Relaxed structures: P21/m ZrSe3(101) on Cmc21 Cs2Se3(010)

3 cells of ZrSe3(101) on 2 of Cs2Se3(010), with [010] along [10-1]; the film is strained by +1.6% and −2.0% in the plane and +0.5% along its normal. The learned potential PET-MAD placed the film on the substrate, for up to three pairs of terminations. DFT then relaxed up to 6 Å on each side of the interface, with the rest of the substrate held and the rest of the film rigid, and the same atoms of each slab alone.

The interface (32 Cs, 138 Se and 30 Zr atoms), relaxed in r2SCAN+rVV10:
200
Lattice="7.9551 8.1684 0 -7.9551 8.1684 0 0 0 60.48" pbc="T T F"
Cs -0.004 8.022 7.897
Cs -0.004 16.19 7.897
Cs -3.983 10.664 7.977
Cs 3.972 10.664 7.977
Se -2.091 5.358 8.835
Se 2.09 5.371 8.827
Se -2.091 13.526 8.835
Se 2.09 13.539 8.827
Se -3.974 6.748 9.271
Se 3.981 6.748 9.271
Se -0.006 2.671 10.173
Se -0.006 10.84 10.173
Se -6.059 9.469 10.666
Se -1.907 9.47 10.662
Se 1.896 9.469 10.666
Se 6.048 9.47 10.662
Cs 0.003 6.379 11.578
Cs 0.003 14.548 11.578
Cs -3.98 4.153 11.782
Cs 3.975 4.153 11.782
Cs -3.978 8.195 13.503
Cs 3.978 8.195 13.503
Cs 0 2.303 13.748
Cs 0 10.471 13.748
Se -1.877 5.374 14.559
Se 1.877 5.374 14.559
Se -1.877 13.543 14.559
Se 1.877 13.543 14.559
Se 0 6.747 15.084
Se 0 14.915 15.084
Se -3.978 10.831 15.949
Se 3.978 10.831 15.949
Se -5.854 9.459 16.474
Se -2.101 9.459 16.474
Se 2.101 9.459 16.474
Se 5.854 9.459 16.474
Cs -3.978 6.387 17.285
Cs 3.978 6.387 17.285
Cs 0 4.11 17.53
Cs 0 12.279 17.53
Cs 0 0.026 19.246
Cs 0 8.195 19.246
Cs -3.978 10.471 19.491
Cs 3.978 10.471 19.491
Se -2.101 5.374 20.302
Se 2.101 5.374 20.302
Se -2.101 13.543 20.302
Se 2.101 13.543 20.302
Se -3.978 6.747 20.827
Se 3.978 6.747 20.827
Se 0 2.663 21.692
Se 0 10.831 21.692
Se -6.078 9.459 22.217
Se -1.877 9.459 22.217
Se 1.877 9.459 22.217
Se 6.078 9.459 22.217
Cs 0 6.387 23.028
Cs 0 14.555 23.028
Cs -3.978 4.11 23.273
Cs 3.978 4.11 23.273
Cs -3.961 8.194 25.027
Cs 3.992 8.205 25.038
Cs -0.047 2.284 25.207
Cs 0.083 10.421 25.299
Se 1.809 5.396 25.909
Se -1.801 13.465 26.011
Se -1.98 5.42 26.124
Se 1.983 13.527 26.203
Se -0.053 6.762 26.539
Se 0.044 14.855 26.599
Se -3.881 10.757 27.525
Se 4.059 10.63 27.775
Se -5.829 9.485 27.941
Se 5.928 9.207 27.952
Se -2.04 9.379 28.046
Se 2.139 9.334 28.23
Cs 3.913 6.237 28.623
Cs -0.023 3.995 28.703
Cs -4.067 6.647 29.149
Cs 0.105 12.15 29.052
Se -5.241 9.656 31.348
Se -0.005 15.217 31.348
Se -2.669 12.448 31.399
Se 1.91 4.99 31.614
Se -0.726 2.272 31.667
Se 4.595 7.723 31.672
Se 2.13 10.089 32.406
Se -3.193 4.684 32.538
Se -0.551 7.411 32.534
Zr -0.436 4.637 32.924
Zr 2.216 7.37 32.869
Zr 4.869 10.09 32.88
Se 1.045 14.202 33.218
Zr -7.017 8.8 33.283
Se -4.268 8.782 33.343
Zr -4.39 11.504 33.295
Se -1.602 11.479 33.26
Zr -1.729 14.248 33.297
Se 1.126 3.087 34.514
Se 3.772 5.811 34.5
Se 6.431 8.536 34.506
Se 0.247 6.66 34.642
Se 2.835 9.432 34.593
Se -2.421 3.927 34.667
Se -3.095 7.521 35.872
Se -0.453 10.25 35.882
Se 2.199 12.975 35.88
Se -6.502 8.248 36.088
Se -3.845 10.979 36.09
Se -1.193 13.696 36.086
Zr 1.634 2.573 37.246
Se -1.099 2.652 37.232
Zr 4.286 5.296 37.246
Se 1.553 5.375 37.232
Zr 6.938 8.019 37.246
Se 4.204 8.098 37.232
Se -2.129 6.503 37.769
Zr -4.862 6.583 37.765
Se 0.523 9.226 37.769
Zr -2.21 9.306 37.765
Se 3.174 11.949 37.769
Zr 0.441 12.029 37.765
Se -4.684 9.076 38.912
Se -2.032 11.799 38.912
Se 0.619 14.522 38.912
Se -0.16 1.637 39.137
Se 2.492 4.36 39.137
Se 5.144 7.082 39.137
Se -0.939 5.323 40.327
Se 1.713 8.046 40.327
Se 4.365 10.769 40.327
Se -4.358 6.048 40.552
Se -1.706 8.771 40.552
Se 0.945 11.493 40.552
Zr -4.179 8.542 41.699
Se -6.912 8.621 41.685
Se -4.26 11.344 41.685
Zr -1.527 11.265 41.699
Zr 1.125 13.988 41.699
Se -1.608 14.066 41.685
Se 0.013 4.304 42.221
Zr -2.72 4.384 42.218
Se 2.665 7.026 42.221
Zr -0.068 7.106 42.218
Se 5.317 9.749 42.221
Zr 2.584 9.829 42.218
Se -2.542 6.876 43.364
Se 0.11 9.599 43.364
Se 2.762 12.322 43.364
Se -5.972 7.606 43.59
Se -3.321 10.328 43.59
Se -0.669 13.051 43.59
Se 1.204 3.123 44.78
Se 3.855 5.846 44.78
Se 6.507 8.569 44.78
Se -2.216 3.848 45.005
Se 0.436 6.571 45.005
Se 3.088 9.294 45.005
Se -4.769 6.421 46.138
Se -2.118 9.144 46.138
Se 0.534 11.867 46.138
Zr -2.036 6.342 46.152
Zr 0.615 9.065 46.152
Zr 3.267 11.788 46.152
Zr -0.577 2.184 46.67
Zr 2.074 4.907 46.67
Zr 4.726 7.629 46.67
Se -5.8 10.272 46.674
Se -3.148 12.995 46.674
Se -0.496 15.718 46.674
Se -0.401 4.673 47.819
Se 2.251 7.396 47.819
Se 4.903 10.119 47.819
Se -3.816 5.416 48.029
Se -1.164 8.139 48.029
Se 1.488 10.862 48.029
Se -4.489 8.997 49.289
Se -1.838 11.72 49.289
Se 0.814 14.443 49.289
Se -0.073 1.664 49.424
Se 2.579 4.387 49.424
Se 5.23 7.11 49.424
Zr 0.137 4.115 50.654
Se -2.622 4.165 50.657
Zr 2.788 6.838 50.654
Se 0.029 6.888 50.657
Se 2.681 9.611 50.657
Zr 5.44 9.561 50.654
Zr -6.474 8.284 51.049
Zr -3.822 11.007 51.049
Zr -1.17 13.73 51.049
Se -3.703 8.223 51.364
Se -1.051 10.946 51.364
Se 1.601 13.668 51.364
Se 1.808 2.464 52.318
Se 4.459 5.187 52.318
Se 7.111 7.91 52.318
Se -1.633 3.178 52.542
Se 1.019 5.901 52.542
Se 3.67 8.624 52.542

The strained slab of P21/m ZrSe3(101) alone (90 Se and 30 Zr atoms), relaxed in r2SCAN+rVV10:
120
Lattice="7.9551 8.1684 0 -7.9551 8.1684 0 0 0 34.56" pbc="T T F"
Se -5.307 9.771 6.71
Se -2.655 12.494 6.71
Se -0.003 15.217 6.71
Se -0.744 2.277 6.926
Se 1.908 5 6.926
Se 4.559 7.723 6.926
Se -3.202 4.687 7.86
Se -0.55 7.41 7.859
Se 2.101 10.133 7.86
Zr -0.429 4.63 8.185
Zr 2.223 7.353 8.185
Zr 4.875 10.076 8.185
Zr -7.048 8.812 8.605
Se -4.287 8.772 8.574
Zr -4.396 11.535 8.605
Se -1.635 11.495 8.574
Se 1.016 14.217 8.574
Zr -1.745 14.258 8.605
Se 1.114 3.098 9.834
Se 3.766 5.82 9.834
Se 6.418 8.543 9.834
Se -2.424 3.93 9.946
Se 0.227 6.653 9.946
Se 2.879 9.376 9.946
Se -3.101 7.518 11.207
Se -0.449 10.241 11.207
Se 2.202 12.964 11.207
Se -6.504 8.25 11.417
Se -3.852 10.972 11.417
Se -1.2 13.695 11.417
Se -1.105 2.65 12.557
Zr 1.628 2.571 12.571
Zr 4.28 5.294 12.571
Se 1.547 5.373 12.557
Zr 6.932 8.017 12.571
Se 4.198 8.096 12.557
Se -2.135 6.501 13.093
Zr -4.868 6.581 13.089
Se 0.517 9.224 13.093
Zr -2.216 9.304 13.089
Se 3.168 11.947 13.093
Zr 0.435 12.027 13.089
Se -4.69 9.074 14.236
Se -2.038 11.797 14.236
Se 0.613 14.52 14.236
Se -0.166 1.635 14.462
Se 2.486 4.357 14.462
Se 5.138 7.08 14.462
Se -0.945 5.321 15.651
Se 1.707 8.044 15.651
Se 4.359 10.766 15.651
Se -4.364 6.046 15.877
Se -1.712 8.768 15.877
Se 0.939 11.491 15.877
Zr -4.185 8.54 17.023
Se -6.918 8.619 17.009
Se -4.266 11.341 17.009
Zr -1.533 11.262 17.023
Zr 1.119 13.985 17.023
Se -1.614 14.064 17.009
Se 0.007 4.301 17.546
Zr -2.726 4.381 17.542
Se 2.659 7.024 17.546
Zr -0.074 7.104 17.542
Se 5.311 9.747 17.546
Zr 2.578 9.827 17.542
Se -2.548 6.874 18.689
Se 0.104 9.597 18.689
Se 2.756 12.32 18.689
Se -5.978 7.603 18.914
Se -3.327 10.326 18.914
Se -0.675 13.049 18.914
Se 1.198 3.121 20.104
Se 3.849 5.844 20.104
Se 6.501 8.567 20.104
Se -2.222 3.846 20.329
Se 0.43 6.569 20.329
Se 3.082 9.291 20.329
Zr -2.042 6.34 21.476
Se -4.775 6.419 21.462
Se -2.124 9.142 21.462
Zr 0.61 9.063 21.476
Zr 3.261 11.786 21.476
Se 0.528 11.864 21.462
Zr -0.583 2.182 21.994
Zr 2.068 4.904 21.994
Zr 4.72 7.627 21.994
Se -5.806 10.27 21.998
Se -3.154 12.993 21.998
Se -0.502 15.716 21.998
Se -0.407 4.671 23.143
Se 2.245 7.394 23.143
Se 4.897 10.117 23.143
Se -3.821 5.414 23.353
Se -1.17 8.137 23.353
Se 1.482 10.86 23.353
Se -4.495 8.995 24.613
Se -1.844 11.718 24.613
Se 0.808 14.44 24.613
Se -0.079 1.662 24.748
Se 2.573 4.385 24.748
Se 5.224 7.107 24.748
Zr 0.131 4.113 25.979
Se -2.628 4.163 25.981
Zr 2.782 6.836 25.979
Se 0.023 6.886 25.981
Se 2.675 9.608 25.981
Zr 5.434 9.558 25.979
Zr -6.48 8.282 26.374
Zr -3.828 11.005 26.374
Zr -1.177 13.728 26.374
Se -3.709 8.221 26.689
Se -1.057 10.944 26.689
Se 1.595 13.666 26.689
Se 1.802 2.462 27.642
Se 4.453 5.185 27.642
Se 7.105 7.908 27.642
Se -1.639 3.176 27.867
Se 1.013 5.899 27.867
Se 3.664 8.622 27.867

The interface (32 Cs, 138 Se and 30 Zr atoms), relaxed in r2SCAN+rVV10:
200
Lattice="7.9551 8.1684 0 -7.9551 8.1684 0 0 0 61.44" pbc="T T F"
Cs -0.004 8.022 6.645
Cs -0.004 16.19 6.645
Cs -3.983 10.664 6.725
Cs 3.972 10.664 6.725
Se -2.091 5.358 7.583
Se 2.09 5.371 7.575
Se -2.091 13.526 7.583
Se 2.09 13.539 7.575
Se -3.974 6.748 8.02
Se 3.981 6.748 8.02
Se -0.006 2.671 8.921
Se -0.006 10.84 8.921
Se -6.059 9.469 9.414
Se -1.907 9.47 9.41
Se 1.896 9.469 9.414
Se 6.048 9.47 9.41
Cs 0.003 6.379 10.326
Cs 0.003 14.548 10.326
Cs -3.98 4.153 10.53
Cs 3.975 4.153 10.53
Cs -3.978 8.195 12.251
Cs 3.978 8.195 12.251
Cs 0 2.303 12.496
Cs 0 10.471 12.496
Se -1.877 5.374 13.307
Se 1.877 5.374 13.307
Se -1.877 13.543 13.307
Se 1.877 13.543 13.307
Se 0 6.747 13.832
Se 0 14.915 13.832
Se -3.978 10.831 14.697
Se 3.978 10.831 14.697
Se -5.854 9.459 15.222
Se -2.101 9.459 15.222
Se 2.101 9.459 15.222
Se 5.854 9.459 15.222
Cs -3.978 6.387 16.033
Cs 3.978 6.387 16.033
Cs 0 4.11 16.279
Cs 0 12.279 16.279
Cs 0 0.026 17.994
Cs 0 8.195 17.994
Cs -3.978 10.471 18.239
Cs 3.978 10.471 18.239
Se -2.101 5.374 19.05
Se 2.101 5.374 19.05
Se -2.101 13.543 19.05
Se 2.101 13.543 19.05
Se -3.978 6.747 19.575
Se 3.978 6.747 19.575
Se 0 2.663 20.44
Se 0 10.831 20.44
Se -6.078 9.459 20.965
Se -1.877 9.459 20.965
Se 1.877 9.459 20.965
Se 6.078 9.459 20.965
Cs 0 6.387 21.776
Cs 0 14.555 21.776
Cs -3.978 4.11 22.021
Cs 3.978 4.11 22.021
Cs -3.878 8.153 23.713
Cs 3.994 8.22 23.74
Cs 0.013 2.299 23.955
Cs -0.049 10.516 23.992
Se 1.938 5.415 24.751
Se -1.866 5.336 24.852
Se 1.885 13.544 24.887
Se -1.9 13.571 24.901
Se 0.013 6.713 25.326
Se 0.007 14.945 25.322
Se -3.746 10.729 26.246
Se 4.007 10.933 26.229
Se -5.672 9.361 26.502
Se 5.764 9.421 26.622
Se -1.875 9.367 26.82
Se 2.03 9.776 26.862
Cs 0.308 3.835 27.593
Cs -3.917 6.611 27.62
Cs 3.836 6.443 27.662
Cs -0.131 12.366 27.868
Se 2.856 9.3 29.396
Se -2.603 3.995 29.518
Se -0.149 7.015 29.456
Se 1.235 5.674 30.88
Se -1.315 2.925 31.184
Se 3.98 8.306 31.506
Zr 1.243 8.389 31.482
Zr 3.855 10.972 31.515
Zr -1.52 5.671 31.558
Se -3.995 5.415 32.419
Se 1.329 10.921 32.355
Se -1.279 8.174 32.476
Se -0.086 1.653 33.806
Se 2.54 4.394 33.786
Se 5.26 7.06 33.785
Se -0.831 5.072 34.091
Se 1.789 7.778 34.091
Se 4.472 10.524 34.115
Zr -3.352 4.876 35.18
Se -3.45 7.627 35.163
Zr -0.706 7.602 35.188
Zr 1.958 10.306 35.17
Se -0.78 10.358 35.159
Se 1.862 13.057 35.151
Se -4.378 11.549 35.639
Zr 0.815 3.422 35.717
Zr 3.477 6.148 35.701
Se -7.029 8.822 35.679
Zr 6.118 8.849 35.712
Se -1.744 14.28 35.781
Se -1.677 3.205 36.838
Se 0.975 5.928 36.838
Se 3.627 8.651 36.838
Se -2.456 6.657 37.064
Se 0.196 9.38 37.064
Se 2.848 12.103 37.064
Se -5.887 7.621 38.254
Se -3.235 10.343 38.254
Se -0.583 13.066 38.254
Se 1.301 2.9 38.479
Se 3.953 5.623 38.479
Se 6.604 8.345 38.479
Zr -1.171 2.671 39.626
Zr 1.48 5.394 39.626
Se -1.253 5.473 39.612
Zr 4.132 8.117 39.626
Se 1.399 8.196 39.612
Se 4.051 10.918 39.612
Se -4.935 6.601 40.148
Se -2.283 9.324 40.148
Zr -5.016 9.404 40.144
Se 0.369 12.047 40.148
Zr -2.364 12.127 40.144
Zr 0.288 14.85 40.144
Se 0.466 1.006 41.291
Se 3.117 3.728 41.291
Se 5.769 6.451 41.291
Se -0.314 4.457 41.517
Se 2.338 7.18 41.517
Se 4.99 9.903 41.517
Se -3.744 5.421 42.706
Se -1.093 8.144 42.706
Se 1.559 10.866 42.706
Se -4.512 8.868 42.932
Se -1.86 11.591 42.932
Se 0.792 14.314 42.932
Se 0.889 3.273 44.064
Se 3.541 5.996 44.064
Zr -6.984 8.64 44.078
Se 6.193 8.719 44.064
Zr -4.332 11.363 44.078
Zr -1.681 14.085 44.078
Se -2.792 4.401 44.601
Se -0.141 7.124 44.601
Zr -2.873 7.204 44.597
Se 2.511 9.847 44.601
Zr -0.222 9.927 44.597
Zr 2.43 12.65 44.597
Se -5.347 6.974 45.744
Se -2.696 9.697 45.744
Se -0.044 12.42 45.744
Se 1.829 2.258 45.969
Se 4.481 4.98 45.969
Se 7.132 7.703 45.969
Se -1.602 3.221 47.159
Se 1.05 5.944 47.159
Se 3.701 8.667 47.159
Se -2.37 6.669 47.384
Se 0.282 9.392 47.384
Se 2.934 12.114 47.384
Zr -4.854 6.441 48.526
Zr -2.203 9.164 48.526
Zr 0.449 11.887 48.526
Se -4.957 9.219 48.551
Se -2.305 11.942 48.551
Se 0.347 14.665 48.551
Se -0.596 2.231 49.033
Zr -0.684 4.988 49.045
Se 2.056 4.954 49.033
Zr 1.968 7.711 49.045
Se 4.707 7.677 49.033
Zr 4.619 10.434 49.045
Se -3.191 4.785 50.138
Se -0.539 7.508 50.138
Se 2.113 10.23 50.138
Se -3.977 8.225 50.431
Se -1.325 10.948 50.431
Se 1.326 13.671 50.431
Se -0.062 4.394 51.774
Se 2.589 7.117 51.774
Se 5.241 9.84 51.774
Zr -2.563 4.173 52.727
Zr 0.088 6.896 52.727
Zr 2.74 9.618 52.727
Se -2.651 6.913 53.121
Se 0.001 9.636 53.121
Se 2.653 12.359 53.121
Se -1.426 5.725 54.745
Se 1.226 8.448 54.745
Se 3.878 11.171 54.745

The strained slab of P21/m ZrSe3(101) alone (90 Se and 30 Zr atoms), relaxed in r2SCAN+rVV10:
120
Lattice="7.9551 8.1684 0 -7.9551 8.1684 0 0 0 38.4" pbc="T T F"
Se -2.616 4.16 6.572
Se 0.036 6.883 6.572
Se 2.688 9.606 6.572
Se -1.386 2.968 8.182
Se 1.265 5.691 8.182
Se 3.917 8.414 8.182
Zr -1.476 5.703 8.601
Zr 1.176 8.426 8.601
Zr 3.828 11.148 8.601
Se -3.974 5.487 9.551
Se -1.322 8.209 9.551
Se 1.33 10.932 9.551
Se -0.078 1.657 10.88
Se 2.574 4.38 10.88
Se 5.226 7.103 10.88
Se -0.827 5.072 11.17
Se 1.825 7.795 11.17
Se 4.476 10.518 11.17
Zr -3.338 4.875 12.261
Se -3.429 7.629 12.262
Zr -0.686 7.597 12.261
Zr 1.965 10.32 12.261
Se -0.777 10.351 12.262
Se 1.875 13.074 12.262
Se -7.019 8.823 12.746
Se -4.368 11.546 12.746
Se -1.716 14.268 12.746
Zr 0.828 3.422 12.792
Zr 3.48 6.145 12.792
Zr 6.132 8.868 12.792
Se -1.654 3.198 13.926
Se 0.997 5.921 13.926
Se 3.649 8.643 13.926
Se -2.433 6.65 14.152
Se 0.218 9.372 14.152
Se 2.87 12.095 14.152
Se -5.864 7.613 15.341
Se -3.212 10.336 15.341
Se -0.561 13.059 15.341
Se 1.323 2.892 15.567
Se 3.975 5.615 15.567
Se 6.627 8.338 15.567
Zr -1.149 2.663 16.713
Zr 1.503 5.386 16.713
Se -1.231 5.465 16.699
Zr 4.154 8.109 16.713
Se 1.421 8.188 16.699
Se 4.073 10.911 16.699
Se -4.912 6.593 17.236
Se -2.261 9.316 17.236
Zr -4.993 9.396 17.232
Se 0.391 12.039 17.236
Zr -2.342 12.119 17.232
Zr 0.31 14.842 17.232
Se 0.488 0.998 18.379
Se 3.14 3.721 18.379
Se 5.791 6.444 18.379
Se -0.291 4.45 18.605
Se 2.361 7.173 18.605
Se 5.012 9.895 18.605
Se -3.722 5.413 19.794
Se -1.07 8.136 19.794
Se 1.581 10.859 19.794
Se -4.489 8.861 20.02
Se -1.838 11.584 20.02
Se 0.814 14.306 20.02
Se 0.912 3.265 21.152
Se 3.564 5.988 21.152
Zr -6.962 8.632 21.166
Se 6.215 8.711 21.152
Zr -4.31 11.355 21.166
Zr -1.658 14.078 21.166
Se -2.77 4.394 21.688
Se -0.118 7.116 21.688
Zr -2.851 7.197 21.685
Se 2.533 9.839 21.688
Zr -0.199 9.919 21.685
Zr 2.452 12.642 21.685
Se -5.325 6.967 22.831
Se -2.673 9.689 22.831
Se -0.021 12.412 22.831
Se 1.851 2.25 23.057
Se 4.503 4.973 23.057
Se 7.155 7.696 23.057
Se -1.58 3.213 24.247
Se 1.072 5.936 24.247
Se 3.724 8.659 24.247
Se -2.347 6.661 24.472
Se 0.305 9.384 24.472
Se 2.956 12.107 24.472
Zr -4.832 6.433 25.614
Se -4.934 9.211 25.639
Zr -2.18 9.156 25.614
Se -2.283 11.934 25.639
Zr 0.472 11.879 25.614
Se 0.369 14.657 25.639
Se -0.574 2.224 26.121
Se 2.078 4.947 26.121
Zr -0.662 4.981 26.133
Zr 1.99 7.703 26.133
Se 4.73 7.669 26.121
Zr 4.642 10.426 26.133
Se -3.168 4.777 27.226
Se -0.516 7.5 27.226
Se 2.135 10.223 27.226
Se -3.955 8.218 27.519
Se -1.303 10.94 27.519
Se 1.349 13.663 27.519
Se -0.04 4.387 28.862
Se 2.612 7.109 28.862
Se 5.263 9.832 28.862
Zr -2.541 4.165 29.815
Zr 0.111 6.888 29.815
Zr 2.763 9.611 29.815
Se -2.628 6.905 30.209
Se 0.024 9.628 30.209
Se 2.675 12.351 30.209
Se -1.403 5.718 31.833
Se 1.249 8.44 31.833
Se 3.9 11.163 31.833
